Relaxed point defects in NiSi3P4 (I-42m)

Each is one defect in a periodic cell, named by the atoms that it adds and removes. Nearby atoms may have rearranged, and its site needn't be the most stable one. Unless it was free, the lattice is the bulk crystal's, which may come from another functional.

One Si vacancy (Ni8P32Si23), relaxed in r2SCAN:
63
Lattice="-10.3396 0 0 5.1698 5.1698 10.3684 0 20.6791 20.7368" pbc="T T T"
Ni -5.17 0 0
Si -0.054 2.532 2.609
Si -5.177 2.57 2.598
P -9.023 3.812 3.951
P -3.803 3.803 3.963
Si -5.17 5.17 5.184
Si 0 5.17 5.184
P -6.537 3.803 6.405
P -1.316 3.812 6.417
Si -2.57 5.163 7.771
Si 2.57 5.177 7.771
P -6.414 6.414 9.135
P -1.241 6.414 9.141
P -9.095 9.095 9.134
P -3.926 9.099 9.141
Ni -5.17 5.17 10.362
Si -2.594 7.746 10.371
Si -7.763 7.763 10.366
Ni -5.17 10.34 10.368
Ni 0 10.34 10.375
P -3.925 6.415 11.603
P 1.244 6.411 11.596
P -6.411 9.096 11.596
P -1.244 9.095 11.602
Si -7.739 10.347 12.966
Si -2.6 10.332 12.966
P -6.486 11.698 14.32
P -1.367 11.707 14.332
P -8.981 14.193 14.32
P -3.951 14.291 14.352
Ni -2.637 12.977 15.522
Ni -7.703 12.977 15.583
Si 0 15.509 15.553
P -3.853 11.698 16.786
P 1.367 11.707 16.774
P -1.358 14.193 16.786
P -6.388 14.291 16.754
Si -0.007 12.94 18.139
Si -5.224 12.977 18.128
Si -7.702 15.455 18.128
Si -2.638 15.564 18.128
Si -5.115 18.041 18.128
Si 0.007 18.079 18.139
P -6.415 16.754 19.503
P -1.244 16.75 19.509
P -9.095 19.435 19.503
P -3.929 19.435 19.509
Si -7.746 18.086 20.734
Si -2.576 18.103 20.739
P -3.925 16.754 21.971
P 1.241 16.753 21.965
P -6.414 19.438 21.965
P -1.245 19.434 21.971
Si -5.163 18.109 23.335
Si 0.054 18.147 23.346
Si 2.532 20.625 23.346
Si -2.532 20.733 23.346
P -1.218 21.898 24.72
P -6.528 21.996 24.688
Ni -2.533 23.212 25.89
Ni 2.533 23.212 25.952
P 1.218 21.898 27.122
P -3.812 21.996 27.154

One interstitial H atom (HNi6P24Si18, charge +1), loosely relaxed in r2SCAN:
49
Lattice="2.5849 -7.7547 -5.1842 2.5849 7.7547 -5.1842 7.7547 -2.5849 5.1842" pbc="T T T"
Si 5.139 -2.589 -7.796
P 6.457 -1.269 -6.483
P 3.813 -3.831 -6.425
P 3.804 1.371 -6.412
Si 5.133 -5.191 -5.218
Ni 12.908 -2.579 -5.19
Si 5.136 0.038 -5.188
Ni 7.736 2.592 -5.18
Ni 7.662 -2.484 -5.111
H 6.865 -1.661 -4.238
P 3.795 -6.491 -3.96
P 3.812 -1.328 -3.968
P 3.807 3.849 -3.962
P 6.464 -3.902 -3.928
P 11.672 -3.819 -3.949
P 9.059 -1.28 -3.921
P 6.497 1.359 -3.936
Si 5.174 -7.712 -2.636
Si 7.759 -5.186 -2.574
Si 2.567 -5.146 -2.591
Si 5.141 -2.581 -2.6
Si 10.351 -2.585 -2.573
Si 2.567 0.003 -2.606
Si 7.741 0.031 -2.568
Si 5.131 2.606 -2.595
P 9.091 -9.069 -1.237
P 6.4 -6.407 -1.228
P 3.906 -3.908 -1.23
P 9.071 -3.907 -1.227
P 1.234 -1.238 -1.24
P 6.402 -1.249 -1.243
P 3.901 1.249 -1.244
P 9.06 1.299 -1.227
P 6.365 3.97 -1.197
Si 7.774 -7.722 -0.026
Ni 10.326 -5.165 -0.008
Si 2.566 -2.575 -0.015
Si 7.726 -2.58 0
Ni 5.156 0.005 -0.011
Ni 10.299 0.031 0
Si 7.719 2.61 0.022
P 9.081 -6.395 1.24
P 6.374 -3.904 1.243
P 3.908 -1.236 1.222
P 9.076 -1.245 1.226
P 6.394 1.248 1.227
Si 7.734 -5.142 2.582
Si 5.148 -2.542 2.601
Si 7.751 0.009 2.57

One interstitial H atom (HNi6P24Si18, charge -1), loosely relaxed in r2SCAN:
49
Lattice="2.5849 -7.7547 -5.1842 2.5849 7.7547 -5.1842 7.7547 -2.5849 5.1842" pbc="T T T"
Si 4.943 -2.727 -7.893
Si 5.171 2.592 -7.763
Si 7.714 -0.026 -7.744
P 6.432 -1.413 -6.49
P 3.857 1.295 -6.447
P 3.822 -3.828 -6.26
Ni 7.739 -2.586 -5.199
Si 5.187 -0.045 -5.221
Ni 7.744 2.592 -5.167
Si 5.152 5.176 -5.167
Si 5.182 -5.163 -5.125
Ni 2.548 -2.551 -5.108
P 11.632 -3.732 -3.975
P 8.965 -1.314 -3.97
P 6.492 1.327 -3.954
P 3.821 3.798 -3.982
P 3.828 -6.499 -3.927
P 6.515 -3.806 -3.917
P 3.826 -1.305 -3.919
Si 7.728 -5.139 -2.553
Si 5.164 -2.56 -2.574
Si 10.302 -2.543 -2.616
Si 2.577 0.025 -2.568
Si 7.748 0.026 -2.585
Si 5.169 2.597 -2.609
Si 10.316 2.597 -2.572
P 9.125 -9.011 -1.293
P 6.398 -6.423 -1.217
P 3.912 -3.902 -1.212
P 9.089 -3.894 -1.208
P 1.236 -1.234 -1.215
P 6.415 -1.228 -1.21
P 3.908 1.29 -1.223
P 9.083 1.251 -1.203
P 6.422 3.915 -1.239
Ni 10.368 -0.06 -0.061
Ni 10.334 -10.284 -0.017
Si 7.76 -7.758 -0.018
Si 7.753 -2.568 0.02
Ni 5.14 0.019 0.012
Si 7.744 2.601 0.035
P 6.399 -3.901 1.245
P 9.115 -1.243 1.237
P 6.355 1.291 1.246
P 9.062 -6.417 1.268
P 3.905 -1.234 1.25
H 8.997 1.447 1.65
Si 7.853 0.168 2.539
Si 5.173 -2.548 2.612
